Relaxed structures from a DFT study of Ni substituting for Si at the metastable form of the coincidence interface of Si-terminated NiSi2(111) with O-terminated α-quartz SiO2(0001)

They can include metastable forms and reference structures, such as a clean host or a free molecule. Learned potentials proposed many of the starting structures, and made any amorphous part.

A periodic cell (Ni38O48Si93), relaxed in r2SCAN with the first 33 atoms held:
179
Lattice="9.52 3.2978 0 -7.616 6.5957 0 -0.1649 -0.3403 27.5244" pbc="T T T"
Si -4.725 6.438 22.574
Si 0.007 7.894 22.567
Si -1.216 3.281 22.749
Si 3.422 4.505 22.912
O 3.299 1.285 23.177
O 0.062 6.481 23.345
O -1.65 4.631 23.546
O 7.673 2.518 23.643
O -0.281 2.346 23.702
O 2.869 5.795 23.733
O -5.008 5.403 23.787
O 3.897 3.492 24.135
Si -0.904 5.771 24.498
Si 3.814 1.872 24.638
Si 0.181 2.374 25.287
Si 2.185 5.782 25.254
Si 0.182 8.958 25.283
Si -5.48 5.61 25.359
Si 5.989 5.664 25.499
Ni -1.783 7.681 25.869
Ni 2.107 1.283 26.104
Ni 4.049 4.513 26.11
Ni 0.314 4.602 26.08
Ni -1.708 1.211 26.214
Ni 2.094 7.889 26.163
Ni -3.618 4.494 26.277
Si 0.221 0.179 26.719
Si 5.904 3.304 26.705
Si 3.986 6.716 26.737
Si 2.149 3.438 26.804
Si -1.619 3.474 26.782
Si -3.626 6.698 26.785
Si 0.19 6.78 26.765
Si -1.548 8.128 0.689
Si 2.294 1.584 0.828
Si 4.194 4.814 0.816
Si 0.42 4.877 0.818
Si -1.519 1.577 0.898
Si -3.376 4.906 0.937
Si 2.279 8.174 0.868
Ni 6.098 3.718 1.608
Ni 4.21 7.035 1.606
Ni 0.386 0.485 1.669
Ni -1.473 3.774 1.694
Ni 2.306 3.762 1.694
Ni -3.418 7.101 1.692
Ni 0.357 7.072 1.656
Si 0.411 2.667 2.423
Si 4.201 2.675 2.434
Si 6.117 5.939 2.363
Si -5.324 5.962 2.363
Si -1.52 5.979 2.428
Si 2.28 5.972 2.362
Si 0.385 9.26 2.383
Si 6.095 3.748 3.931
Si 4.193 7.055 3.933
Si 0.382 0.474 3.977
Si -1.504 3.769 3.991
Si 2.3 3.754 3.983
Si -3.415 7.092 3.985
Si 0.36 7.057 3.96
Ni 6.099 5.945 4.694
Ni -5.316 5.962 4.699
Ni 2.276 5.961 4.693
Ni 0.374 9.255 4.719
Ni 0.4 2.666 4.773
Ni 4.208 2.688 4.807
Ni -1.542 5.963 4.787
Si -1.521 1.557 5.494
Si 2.303 1.551 5.532
Si -3.442 4.839 5.527
Si 0.385 4.874 5.522
Si 4.182 4.895 5.513
Si 2.293 8.157 5.456
Si -1.511 8.163 5.56
Si 6.088 5.947 7.05
Si 2.271 5.968 7.046
Si 0.407 2.651 7.109
Si 4.208 2.673 7.137
Si -5.317 5.961 7.066
Si -1.545 5.978 7.129
Si 0.384 9.235 7.065
Ni 2.297 8.151 7.69
Ni -1.505 1.539 7.781
Ni 2.31 1.554 7.848
Ni -3.47 4.808 7.849
Ni 0.366 4.895 7.825
Ni 4.175 4.913 7.82
Ni -1.508 8.156 7.895
Si 0.421 0.358 8.639
Si -1.524 3.743 8.558
Si 2.28 3.769 8.595
Si 6.097 3.773 8.595
Si -3.412 7.028 8.653
Si 0.472 7.147 8.71
Si 4.083 7.112 8.87
Si -1.454 1.552 10.109
Si 4.21 4.829 10.133
Si -3.417 4.788 10.232
Si 0.331 4.962 10.181
Ni 2.408 8.145 10.184
Si 2.433 1.653 10.324
Si -1.598 8.223 10.411
Ni 0.475 0.606 10.842
Ni -1.498 3.74 10.796
Ni 2.202 3.945 10.823
Ni 6.175 3.869 10.821
Ni -3.415 6.902 10.894
Ni 0.326 7.149 10.957
Ni 4.361 7.018 11.302
Ni 4.164 2.668 11.399
Si -5.404 5.932 11.483
Si 2.255 6.131 11.471
Si 0.448 2.725 11.572
Si 8.112 2.771 11.636
Si -1.451 5.964 11.683
Si 6.236 5.904 11.76
Ni 4.045 4.879 12.427
Si -1.33 3.046 13.094
Si 3.705 2.955 13.582
Si 8.119 4.024 13.716
Si 4.055 6.598 13.742
Si -0.9 5.218 13.873
O 2.286 2.966 14.434
O 2.952 7.605 14.408
O -0.104 0.139 14.531
O 4.63 1.907 14.456
O 0.594 5.063 14.541
O 6.859 4.187 14.784
O 5.298 6.527 14.809
O -1.773 6.129 14.87
Si 1.433 3.953 15.4
Si 2.209 8.701 15.361
Si -2.601 7.35 15.528
Si 6.144 5.389 15.63
O 0.837 8.094 15.961
O -3.913 6.658 16.149
O 0.406 3.042 16.281
O -2.239 2.962 16.376
O 2.462 4.772 16.353
O 5.115 4.639 16.614
O -6.357 5.828 16.579
O -1.691 7.989 16.7
Si -0.176 8.202 17.22
Si -0.899 3.177 17.251
Si -4.946 6.169 17.275
Si 3.7 4.619 17.395
O -0.843 4.657 17.882
O 7.515 3.039 17.962
O 3.567 3.205 18.148
O -4.451 4.831 18.058
O 2.457 0.776 18.321
O 0.244 7.043 18.262
O -0.943 2.092 18.438
O 3.684 5.86 18.418
Si -0.321 5.719 18.986
Si 3.02 2.048 19.132
Si 7.936 4.075 19.131
Si 4.323 7.161 19.134
O 3.114 7.988 19.79
O 0.897 5.106 19.871
O -1.608 6.127 19.862
O -0.428 0.163 20.049
O 1.755 2.612 19.954
O 4.258 1.582 20.061
O 6.639 4.421 20.055
O -4.144 3.39 20.265
Si 1.132 3.812 20.83
Si -2.448 7.089 20.84
Si 2.345 8.953 20.816
Si 5.913 5.418 21.117
O -0.34 3.496 21.407
O -3.442 6.081 21.647
O 1.321 8.019 21.648
O -6.086 6.46 21.703
O -1.389 7.941 21.736
O 4.653 4.749 21.895
O 2.159 4.018 22.05
O -2.574 2.559 22.272

A periodic cell (Ni38O48Si93), relaxed in r2SCAN with the first 33 atoms held:
179
Lattice="9.52 3.2978 0 -7.616 6.5957 0 -0.1649 -0.3403 27.5244" pbc="T T T"
Si -4.725 6.438 22.574
Si 0.007 7.894 22.567
Si -1.216 3.281 22.749
Si 3.422 4.505 22.912
O 3.299 1.285 23.177
O 0.062 6.481 23.345
O -1.65 4.631 23.546
O 7.673 2.518 23.643
O -0.281 2.346 23.702
O 2.869 5.795 23.733
O -5.008 5.403 23.787
O 3.897 3.492 24.135
Si -0.904 5.771 24.498
Si 3.814 1.872 24.638
Si 0.181 2.374 25.287
Si 2.185 5.782 25.254
Si 0.182 8.958 25.283
Si -5.48 5.61 25.359
Si 5.989 5.664 25.499
Ni -1.783 7.681 25.869
Ni 2.107 1.283 26.104
Ni 4.049 4.513 26.11
Ni 0.314 4.602 26.08
Ni -1.708 1.211 26.214
Ni 2.094 7.889 26.163
Ni -3.618 4.494 26.277
Si 0.221 0.179 26.719
Si 5.904 3.304 26.705
Si 3.986 6.716 26.737
Si 2.149 3.438 26.804
Si -1.619 3.474 26.782
Si -3.626 6.698 26.785
Si 0.19 6.78 26.765
Si -1.551 8.127 0.691
Si 2.291 1.588 0.827
Si 4.202 4.814 0.817
Si 0.422 4.879 0.819
Si -1.516 1.573 0.896
Si -3.373 4.904 0.932
Si 2.285 8.168 0.864
Ni 6.106 3.714 1.615
Ni 4.221 7.039 1.601
Ni 0.362 7.078 1.647
Ni 0.388 0.473 1.656
Ni -1.472 3.773 1.688
Ni 2.31 3.77 1.693
Ni -3.43 7.097 1.679
Si 0.415 2.659 2.396
Si 4.204 2.669 2.422
Si 6.12 5.936 2.361
Si -5.327 5.959 2.376
Si -1.52 5.987 2.399
Si 2.288 5.982 2.35
Si 0.393 9.259 2.395
Si 6.106 3.74 3.938
Si 4.208 7.061 3.93
Si 0.384 0.458 3.967
Si -1.501 3.762 3.98
Si 2.313 3.763 3.98
Si -3.425 7.085 3.972
Si 0.37 7.066 3.951
Ni 0.41 2.644 4.724
Ni 6.103 5.939 4.696
Ni -5.325 5.962 4.728
Ni -1.54 5.975 4.733
Ni 2.299 5.988 4.677
Ni 0.388 9.249 4.748
Ni 4.215 2.67 4.779
Si 0.392 4.871 5.424
Si -1.506 1.561 5.49
Si 2.307 1.565 5.537
Si -3.422 4.843 5.498
Si 4.184 4.875 5.488
Si 2.295 8.155 5.52
Si -1.512 8.158 5.559
Si 2.28 5.978 7.036
Si 0.406 2.658 7.059
Si 4.203 2.66 7.124
Si 6.102 5.948 7.054
Si -5.319 5.972 7.086
Si -1.532 5.979 7.077
Si 0.395 9.218 7.103
Ni 0.384 4.871 7.634
Ni -1.509 1.561 7.776
Ni -3.432 4.834 7.801
Ni 4.157 4.865 7.775
Ni 2.308 8.147 7.838
Ni 2.309 1.58 7.86
Ni -1.5 8.146 7.894
Si 0.408 0.471 8.581
Si -1.431 3.818 8.617
Si 6.092 3.773 8.588
Si -3.401 7.033 8.65
Si 4.189 7.028 8.643
Si 2.173 3.826 8.705
Si 0.386 6.967 8.728
Si -1.475 1.529 10.109
Si 4.184 4.798 10.095
Ni 0.372 4.963 10.097
Si -3.486 4.783 10.176
Si 2.346 8.248 10.229
Si 2.467 1.562 10.327
Si -1.546 8.218 10.412
Ni 0.476 0.551 10.812
Ni -1.654 3.682 10.821
Ni 6.139 3.894 10.822
Ni 2.305 3.762 10.947
Ni -3.334 6.874 10.893
Ni 4.148 7.01 10.924
Ni 0.454 7.319 10.976
Ni 4.232 2.631 11.436
Si 0.35 2.811 11.432
Si -1.259 5.892 11.533
Si 2.112 5.923 11.463
Si 8.026 2.866 11.73
Si -5.308 5.965 11.652
Si 6.099 5.969 11.772
Ni 4.057 4.965 12.432
Si -1.356 3.069 13.093
Si 3.679 2.959 13.538
Si 8.114 4.083 13.777
Si -0.856 5.257 13.814
Si 3.936 6.383 14.008
O 2.253 2.986 14.373
O 2.924 7.582 14.426
O 4.607 1.988 14.498
O -0.106 0.154 14.558
O 0.606 5.096 14.569
O -1.751 6.219 14.752
O 6.854 4.182 14.851
O 5.204 6.466 15.02
Si 1.464 3.973 15.387
Si 2.21 8.711 15.376
Si -2.581 7.382 15.5
Si 6.176 5.361 15.746
O 0.855 8.097 15.993
O -3.864 6.639 16.134
O 0.477 3.077 16.325
O 2.582 4.775 16.273
O -2.178 2.974 16.382
O -6.319 5.829 16.562
O -1.673 7.986 16.696
O 5.217 4.597 16.791
Si -0.169 8.21 17.241
Si -0.849 3.193 17.27
Si -4.909 6.171 17.258
Si 3.73 4.626 17.427
O -0.827 4.678 17.89
O 7.534 3.05 17.975
O -4.43 4.841 18.066
O 3.513 3.237 18.192
O 2.474 0.786 18.292
O 0.247 7.059 18.295
O -0.91 2.101 18.449
O 3.65 5.902 18.402
Si -0.303 5.723 19.006
Si 3.011 2.038 19.145
Si 7.939 4.096 19.14
Si 4.31 7.186 19.132
O 3.102 8.03 19.767
O 0.92 5.084 19.865
O -1.587 6.112 19.893
O 4.269 1.569 20.047
O 1.746 2.566 19.99
O 6.628 4.456 20.036
O -0.451 0.187 20.09
O -4.179 3.404 20.278
Si 1.134 3.794 20.837
Si -2.442 7.085 20.846
Si 2.336 8.966 20.823
Si 5.902 5.434 21.116
O -0.343 3.499 21.407
O -3.444 6.08 21.646
O 1.322 8.012 21.646
O -6.088 6.461 21.709
O -1.392 7.948 21.74
O 4.652 4.747 21.894
O 2.16 4.012 22.054
O -2.578 2.567 22.267

A periodic cell (Ni38O48Si93), relaxed in r2SCAN with the first 33 atoms held:
179
Lattice="9.52 3.2978 0 -7.616 6.5957 0 -0.1649 -0.3403 27.5244" pbc="T T T"
Si -4.725 6.438 22.574
Si 0.007 7.894 22.567
Si -1.216 3.281 22.749
Si 3.422 4.505 22.912
O 3.299 1.285 23.177
O 0.062 6.481 23.345
O -1.65 4.631 23.546
O 7.673 2.518 23.643
O -0.281 2.346 23.702
O 2.869 5.795 23.733
O -5.008 5.403 23.787
O 3.897 3.492 24.135
Si -0.904 5.771 24.498
Si 3.814 1.872 24.638
Si 0.181 2.374 25.287
Si 2.185 5.782 25.254
Si 0.182 8.958 25.283
Si -5.48 5.61 25.359
Si 5.989 5.664 25.499
Ni -1.783 7.681 25.869
Ni 2.107 1.283 26.104
Ni 4.049 4.513 26.11
Ni 0.314 4.602 26.08
Ni -1.708 1.211 26.214
Ni 2.094 7.889 26.163
Ni -3.618 4.494 26.277
Si 0.221 0.179 26.719
Si 5.904 3.304 26.705
Si 3.986 6.716 26.737
Si 2.149 3.438 26.804
Si -1.619 3.474 26.782
Si -3.626 6.698 26.785
Si 0.19 6.78 26.765
Si -1.542 8.122 0.689
Si 2.3 1.591 0.83
Si 4.208 4.809 0.818
Si 0.433 4.878 0.82
Si -1.512 1.577 0.894
Si -3.365 4.906 0.936
Si 2.297 8.178 0.865
Ni 6.116 3.702 1.612
Ni 4.224 7.034 1.605
Ni 0.383 7.079 1.645
Ni 0.39 0.49 1.663
Ni -1.46 3.774 1.688
Ni 2.318 3.77 1.706
Ni -3.416 7.101 1.692
Si 6.13 5.928 2.346
Si 0.425 2.668 2.423
Si 4.213 2.675 2.439
Si -5.322 5.963 2.358
Si -1.498 5.989 2.396
Si 2.297 5.979 2.376
Si 0.407 9.256 2.402
Si 6.128 3.726 3.937
Si 4.215 7.053 3.932
Si 0.395 0.48 3.975
Si -1.479 3.768 3.981
Si 2.326 3.764 3.997
Si -3.404 7.093 3.984
Si 0.404 7.065 3.952
Ni 6.124 5.923 4.665
Ni -5.323 5.966 4.689
Ni -1.497 5.98 4.726
Ni 2.312 5.975 4.722
Ni 0.424 2.671 4.773
Ni 4.232 2.685 4.809
Ni 0.419 9.241 4.767
Si -3.409 4.844 5.418
Si -1.494 1.561 5.494
Si 2.325 1.553 5.536
Si 0.408 4.886 5.508
Si 4.217 4.886 5.523
Si 2.334 8.153 5.542
Si -1.492 8.156 5.567
Si 6.123 5.938 7.02
Si 0.413 2.663 7.111
Si -5.294 5.964 7.059
Si -1.507 5.982 7.07
Si 2.319 5.978 7.08
Si 0.43 9.216 7.113
Si 4.24 2.661 7.151
Ni -3.404 4.836 7.635
Ni -1.493 1.535 7.783
Ni 0.395 4.891 7.801
Ni 4.214 4.912 7.834
Ni 2.351 1.555 7.851
Ni -1.492 8.138 7.909
Ni 2.367 8.133 7.873
Si 0.451 0.457 8.596
Si -1.583 3.791 8.58
Si 2.306 3.77 8.599
Si 6.112 3.765 8.605
Si -3.385 6.896 8.725
Si 0.419 7.085 8.668
Si 4.333 7.108 8.852
Si -1.397 1.503 10.123
Ni -3.461 4.766 10.114
Si 0.383 4.945 10.145
Si 4.167 4.82 10.158
Si 2.448 1.604 10.312
Si 2.349 8.124 10.277
Si -1.534 8.259 10.41
Ni 0.526 0.422 10.835
Ni -1.363 3.679 10.778
Ni 2.18 3.849 10.839
Ni 6.168 3.923 10.829
Ni 0.411 7.15 10.937
Ni -3.326 7.013 10.959
Ni 4.129 6.983 11.275
Ni 4.191 2.694 11.425
Si -5.163 5.883 11.49
Si 0.448 2.595 11.608
Si -3.313 2.788 11.555
Si -1.474 5.88 11.585
Si 8.038 2.798 11.713
Si 2.131 5.941 11.747
Ni 4.029 4.871 12.463
Si -1.401 3.023 13.054
Si 3.71 2.953 13.61
Si 4.031 6.651 13.714
Si 8.056 4.053 13.755
Si -0.934 5.192 13.814
O 2.927 7.646 14.398
O 4.628 1.894 14.47
O 2.286 2.955 14.454
O 0.57 5.033 14.476
O -0.162 0.172 14.563
O 6.794 4.209 14.81
O -1.777 6.118 14.829
O 5.281 6.58 14.774
Si 1.393 3.946 15.38
Si 2.18 8.726 15.366
Si -2.603 7.318 15.521
Si 6.087 5.436 15.626
O 0.822 8.091 15.966
O -3.915 6.619 16.133
O 0.349 3.038 16.243
O -2.295 2.992 16.387
O 2.384 4.778 16.366
O 5.038 4.696 16.594
O -6.378 5.85 16.578
O -1.701 7.945 16.707
Si -0.936 3.178 17.239
Si -0.189 8.185 17.227
Si -4.955 6.158 17.265
Si 3.637 4.635 17.393
O -0.852 4.65 17.887
O 7.486 3.02 17.973
O -4.478 4.808 18.04
O 3.546 3.21 18.133
O 2.475 0.767 18.313
O 0.248 7.03 18.266
O -0.965 2.078 18.413
O 3.626 5.86 18.434
Si -0.32 5.707 18.989
Si 3.024 2.044 19.123
Si 7.922 4.069 19.126
Si 4.298 7.155 19.131
O 3.109 8.004 19.791
O 0.899 5.09 19.867
O -1.603 6.121 19.869
O -0.435 0.172 20.046
O 4.271 1.587 20.046
O 1.76 2.596 19.958
O 6.632 4.421 20.055
O -4.16 3.384 20.255
Si 1.135 3.799 20.829
Si -2.446 7.091 20.836
Si 2.339 8.966 20.819
Si 5.907 5.422 21.114
O -0.337 3.487 21.408
O -3.447 6.085 21.639
O 1.319 8.024 21.647
O -6.092 6.467 21.71
O -1.391 7.941 21.738
O 4.653 4.751 21.898
O 2.161 4.013 22.049
O -2.578 2.569 22.266

A periodic cell (Ni38O48Si93), relaxed in r2SCAN with the first 33 atoms held:
179
Lattice="9.52 3.2978 0 -7.616 6.5957 0 -0.1649 -0.3403 27.5244" pbc="T T T"
Si -4.725 6.438 22.574
Si 0.007 7.894 22.567
Si -1.216 3.281 22.749
Si 3.422 4.505 22.912
O 3.299 1.285 23.177
O 0.062 6.481 23.345
O -1.65 4.631 23.546
O 7.673 2.518 23.643
O -0.281 2.346 23.702
O 2.869 5.795 23.733
O -5.008 5.403 23.787
O 3.897 3.492 24.135
Si -0.904 5.771 24.498
Si 3.814 1.872 24.638
Si 0.181 2.374 25.287
Si 2.185 5.782 25.254
Si 0.182 8.958 25.283
Si -5.48 5.61 25.359
Si 5.989 5.664 25.499
Ni -1.783 7.681 25.869
Ni 2.107 1.283 26.104
Ni 4.049 4.513 26.11
Ni 0.314 4.602 26.08
Ni -1.708 1.211 26.214
Ni 2.094 7.889 26.163
Ni -3.618 4.494 26.277
Si 0.221 0.179 26.719
Si 5.904 3.304 26.705
Si 3.986 6.716 26.737
Si 2.149 3.438 26.804
Si -1.619 3.474 26.782
Si -3.626 6.698 26.785
Si 0.19 6.78 26.765
Si -1.562 8.114 0.694
Si 2.286 1.576 0.828
Si 4.184 4.802 0.817
Si 0.405 4.865 0.816
Si -1.531 1.556 0.893
Si -3.396 4.883 0.934
Si 2.272 8.161 0.867
Ni 6.088 3.699 1.61
Ni 4.192 7.017 1.612
Ni 0.348 7.06 1.643
Ni 0.381 0.474 1.657
Ni -1.491 3.752 1.677
Ni 2.285 3.759 1.692
Ni -3.439 7.074 1.689
Si 0.392 2.653 2.411
Si 4.179 2.655 2.402
Si -5.345 5.939 2.373
Si 6.102 5.92 2.356
Si -1.53 5.958 2.396
Si 2.262 5.962 2.372
Si 0.383 9.245 2.369
Si 6.08 3.711 3.928
Si 0.346 7.033 3.95
Si 4.167 7.026 3.942
Si 0.369 0.454 3.966
Si -1.535 3.735 3.97
Si 2.271 3.744 3.98
Si -3.445 7.047 3.979
Ni 4.174 2.648 4.744
Ni -5.354 5.927 4.723
Ni -1.554 5.924 4.734
Ni 2.249 5.95 4.72
Ni 6.074 5.908 4.688
Ni 0.38 9.224 4.7
Ni 0.367 2.651 4.757
Si -1.543 1.521 5.471
Si 2.272 1.534 5.504
Si -3.454 4.81 5.49
Si 4.155 4.843 5.478
Si 0.353 4.854 5.526
Si -1.534 8.131 5.483
Si 2.265 8.129 5.525
Si 6.051 5.886 7.041
Si 0.347 2.641 7.083
Si 4.166 2.618 7.088
Si -5.349 5.924 7.086
Si -1.568 5.938 7.087
Si 2.23 5.94 7.081
Si 0.36 9.181 7.059
Ni -1.548 8.117 7.742
Ni -1.558 1.488 7.753
Ni 2.25 1.533 7.801
Ni -3.469 4.784 7.786
Ni 4.132 4.828 7.766
Ni 0.334 4.863 7.839
Ni 2.268 8.104 7.847
Si -1.564 3.7 8.53
Si 0.365 0.421 8.576
Si 2.23 3.735 8.595
Si 6.04 3.67 8.622
Si -3.427 7.022 8.62
Si 4.176 6.996 8.638
Si 0.284 7.082 8.761
Si -1.544 1.42 10.09
Si 4.128 4.734 10.105
Si 2.325 1.58 10.248
Si -3.398 4.806 10.23
Si 2.291 8.124 10.23
Si 0.236 4.942 10.273
Ni -1.573 3.553 10.73
Ni 0.408 0.427 10.821
Ni 2.116 3.836 10.833
Ni -3.534 6.931 10.837
Ni 6.084 3.798 10.877
Ni 4.196 6.97 10.903
Ni 0.434 7.196 11.089
Si -1.653 8.071 11.344
Ni 4.075 2.646 11.451
Si 0.348 2.592 11.56
Ni -1.467 5.819 11.591
Si -5.362 5.901 11.59
Si 2.207 5.958 11.616
Si 6.108 5.929 11.746
Si 8.013 2.855 11.801
Ni 4.051 4.947 12.463
Si -1.417 3.184 13.062
Si 3.706 2.951 13.581
Si -0.718 5.388 13.669
Si 8.139 4.15 13.799
Si 3.941 6.399 14.014
O 2.284 2.954 14.418
O 2.937 7.623 14.388
O 0.688 5.1 14.494
O -0.081 0.213 14.578
O 4.665 2.031 14.55
O -1.581 6.34 14.658
O 6.89 4.25 14.88
O 5.206 6.508 15.024
Si 1.485 3.986 15.377
Si 2.269 8.761 15.367
Si -2.465 7.4 15.492
Si 6.186 5.42 15.765
O 0.949 8.134 16.043
O -3.704 6.576 16.115
O 0.464 3.122 16.305
O 2.591 4.791 16.279
O -2.191 3.051 16.409
O -6.198 5.867 16.498
O -1.586 8.001 16.708
O 5.227 4.645 16.799
Si -4.806 6.207 17.226
Si -0.842 3.251 17.272
Si -0.095 8.244 17.274
Si 3.74 4.688 17.436
O -0.792 4.737 17.883
O 7.579 3.093 17.99
O -4.383 4.907 18.108
O 2.557 0.875 18.188
O 3.549 3.333 18.261
O 0.298 7.102 18.347
O 3.647 5.997 18.364
O -0.894 2.156 18.452
Si -0.271 5.755 19.025
Si 3.041 2.08 19.136
Si 4.303 7.256 19.136
Si 7.946 4.158 19.151
O 3.083 8.114 19.731
O 0.938 5.086 19.879
O -1.565 6.128 19.905
O 4.277 1.576 20.046
O 1.75 2.557 19.979
O 6.61 4.524 20.005
O -0.474 0.256 20.142
O -4.233 3.445 20.311
Si 1.14 3.783 20.837
Si 2.318 9.006 20.828
Si -2.439 7.092 20.85
Si 5.882 5.468 21.115
O -0.338 3.492 21.406
O -3.447 6.084 21.638
O 1.314 8.023 21.631
O -6.095 6.472 21.723
O -1.398 7.955 21.753
O 4.65 4.752 21.893
O 2.165 3.996 22.056
O -2.585 2.583 22.261

A periodic cell (Ni38O48Si93), relaxed in r2SCAN with the first 33 atoms held:
179
Lattice="9.52 3.2978 0 -7.616 6.5957 0 -0.1649 -0.3403 27.5244" pbc="T T T"
Si -4.725 6.438 22.574
Si 0.007 7.894 22.567
Si -1.216 3.281 22.749
Si 3.422 4.505 22.912
O 3.299 1.285 23.177
O 0.062 6.481 23.345
O -1.65 4.631 23.546
O 7.673 2.518 23.643
O -0.281 2.346 23.702
O 2.869 5.795 23.733
O -5.008 5.403 23.787
O 3.897 3.492 24.135
Si -0.904 5.771 24.498
Si 3.814 1.872 24.638
Si 0.181 2.374 25.287
Si 2.185 5.782 25.254
Si 0.182 8.958 25.283
Si -5.48 5.61 25.359
Si 5.989 5.664 25.499
Ni -1.783 7.681 25.869
Ni 2.107 1.283 26.104
Ni 4.049 4.513 26.11
Ni 0.314 4.602 26.08
Ni -1.708 1.211 26.214
Ni 2.094 7.889 26.163
Ni -3.618 4.494 26.277
Si 0.221 0.179 26.719
Si 5.904 3.304 26.705
Si 3.986 6.716 26.737
Si 2.149 3.438 26.804
Si -1.619 3.474 26.782
Si -3.626 6.698 26.785
Si 0.19 6.78 26.765
Si -1.552 8.129 0.692
Si 2.289 1.585 0.829
Si 4.194 4.81 0.814
Si 0.416 4.881 0.818
Si -1.517 1.58 0.894
Si -3.386 4.901 0.931
Si 2.278 8.173 0.866
Ni 6.107 3.723 1.607
Ni 4.205 7.024 1.601
Ni 0.382 0.481 1.669
Ni -1.484 3.781 1.68
Ni 2.299 3.769 1.691
Ni -3.426 7.091 1.681
Ni 0.355 7.078 1.653
Si 0.398 2.671 2.401
Si 4.202 2.673 2.398
Si -5.332 5.95 2.355
Si 6.115 5.941 2.362
Si -1.521 5.983 2.417
Si 2.273 5.977 2.366
Si 0.386 9.259 2.395
Si 6.108 3.751 3.927
Si 4.182 7.041 3.927
Si 0.373 0.468 3.975
Si -1.52 3.78 3.974
Si 2.292 3.763 3.975
Si -3.422 7.075 3.97
Si 0.361 7.065 3.959
Ni 0.372 2.678 4.731
Ni 4.218 2.678 4.733
Ni -5.332 5.935 4.687
Ni 2.265 5.97 4.708
Ni 6.096 5.952 4.702
Ni -1.535 5.974 4.774
Ni 0.379 9.251 4.75
Si 2.294 1.556 5.425
Si -1.521 1.561 5.5
Si -3.437 4.855 5.511
Si 0.372 4.873 5.521
Si 4.175 4.872 5.471
Si 2.291 8.152 5.51
Si -1.524 8.167 5.558
Si 6.085 5.949 7.049
Si -5.327 5.951 7.05
Si 0.369 2.671 7.062
Si 4.2 2.659 7.066
Si -1.559 5.986 7.121
Si 2.266 5.953 7.064
Si 0.383 9.236 7.102
Ni 2.282 1.561 7.64
Ni -1.525 1.542 7.801
Ni -3.448 4.848 7.831
Ni 0.371 4.878 7.829
Ni 4.162 4.863 7.756
Ni 2.3 8.148 7.82
Ni -1.545 8.159 7.897
Si 0.478 0.499 8.633
Si -1.529 3.747 8.562
Si 6.059 3.773 8.607
Si 4.188 7.041 8.641
Si 2.279 3.654 8.653
Si -3.531 7.117 8.73
Si 0.371 7.089 8.653
Si -1.56 1.515 10.142
Ni 2.256 1.502 10.102
Si 4.126 4.85 10.087
Si -3.399 4.809 10.222
Si 0.347 4.938 10.181
Si 2.3 8.139 10.203
Si -1.584 8.233 10.382
Ni -1.487 3.704 10.799
Ni 0.262 0.377 10.853
Ni 2.197 3.921 10.876
Ni 6.035 3.883 10.854
Ni 4.212 7.069 10.92
Ni 0.388 7.158 10.923
Ni -3.321 6.917 10.969
Ni 4.066 2.636 11.396
Si 0.494 2.569 11.468
Si -5.347 6.107 11.459
Si 2.212 6.032 11.642
Si 7.901 2.768 11.747
Si -1.409 5.934 11.693
Si 6.149 5.986 11.745
Ni 4.08 4.974 12.458
Si -1.284 3.003 13.05
Si 3.741 2.926 13.54
Si 8.074 4.022 13.76
Si -0.871 5.175 13.887
Si 3.97 6.375 14.045
O 2.332 2.957 14.412
O -0.12 0.119 14.522
O 4.679 1.916 14.455
O 2.959 7.577 14.455
O 0.627 5.041 14.571
O 6.856 4.181 14.871
O -1.736 6.116 14.876
O 5.244 6.479 15.045
Si 1.514 3.946 15.399
Si 2.211 8.707 15.377
Si -2.563 7.346 15.525
Si 6.209 5.369 15.772
O 0.857 8.086 15.995
O -3.882 6.665 16.151
O 2.619 4.786 16.27
O -2.124 2.974 16.378
O 0.533 3.058 16.354
O -6.34 5.863 16.568
O -1.668 7.986 16.712
O 5.249 4.622 16.828
Si -0.161 8.213 17.248
Si -0.804 3.189 17.284
Si -4.925 6.176 17.269
Si 3.751 4.624 17.439
O -0.785 4.675 17.897
O 7.545 3.059 17.97
O -4.452 4.826 18.047
O 3.526 3.215 18.167
O 2.471 0.77 18.328
O 0.259 7.071 18.309
O 3.644 5.881 18.434
O -0.895 2.102 18.465
Si -0.296 5.734 19.016
Si 3.013 2.042 19.148
Si 7.943 4.098 19.145
Si 4.307 7.18 19.137
O 3.103 8.028 19.771
O 0.918 5.114 19.899
O -1.602 6.122 19.873
O 1.746 2.596 19.973
O 6.628 4.457 20.034
O -0.454 0.182 20.096
O 4.265 1.586 20.062
O -4.169 3.411 20.276
Si 1.133 3.806 20.844
Si -2.445 7.089 20.844
Si 2.337 8.964 20.828
Si 5.903 5.436 21.115
O -0.345 3.497 21.405
O -3.444 6.082 21.643
O -6.088 6.464 21.709
O -1.387 7.946 21.734
O 1.326 8.009 21.651
O 4.647 4.752 21.888
O 2.158 4.003 22.064
O -2.578 2.566 22.267
